Relaxed structures from a DFT study of a free-standing (001) film of 3 cation layers cut from polar orthorhombic (Pca21) HfO2; polar axis c, with 1 × (F⁻ added on the positive face and O replaced by F on the negative face) per 26 Å² cell

They can include metastable forms, forms that only their symmetry keeps from distorting, and reference structures, such as a clean host or a free molecule. Many lattices were held, and may come from another functional. Learned potentials proposed many of the starting structures, and made any amorphous part.

A film (2 F, 6 Hf and 11 O atoms), relaxed in r2SCAN+rVV10:
19
Lattice="5.0147 0 0 0 5.2247 0 0 0 21.4" pbc="T T F"
F 2.785 3.617 6.998
O 4.701 0.598 7.699
Hf 3.828 2.337 8.33
O 0.637 3.03 8.323
Hf 1.307 4.871 8.327
O 2.328 1.184 9.271
O 2.877 3.848 9.476
O 4.5 1.894 10.291
O 0.526 4.632 10.258
Hf 1.31 2.695 10.591
Hf 3.71 0.073 10.835
O 2.191 1.244 11.88
O 2.612 3.822 11.88
O 0.212 3.205 12.599
O 4.52 0.544 12.781
Hf 3.437 2.396 13.19
Hf 1.372 4.841 13.186
F 2.199 1.076 14.402
O 2.481 3.659 14.352

A film (2 F, 6 Hf and 11 O atoms), relaxed in r2SCAN+rVV10:
19
Lattice="5.0147 0 0 0 5.2247 0 0 0 21.4" pbc="T T F"
F 2.215 1.121 6.989
O 0.316 3.274 7.68
O 4.38 0.494 8.254
Hf 3.701 2.325 8.281
Hf 1.178 5.019 8.304
O 2.667 3.848 9.225
O 2.158 1.275 9.474
O 4.479 2.095 10.224
O 0.487 4.585 10.255
Hf 3.71 0.197 10.635
Hf 1.314 2.741 10.736
O 2.765 3.929 11.781
O 2.332 1.318 11.937
O 4.698 0.646 12.653
O 0.404 3.26 12.653
Hf 3.603 2.475 13.151
Hf 1.536 4.961 13.16
O 2.673 3.762 14.292
F 2.392 1.16 14.411
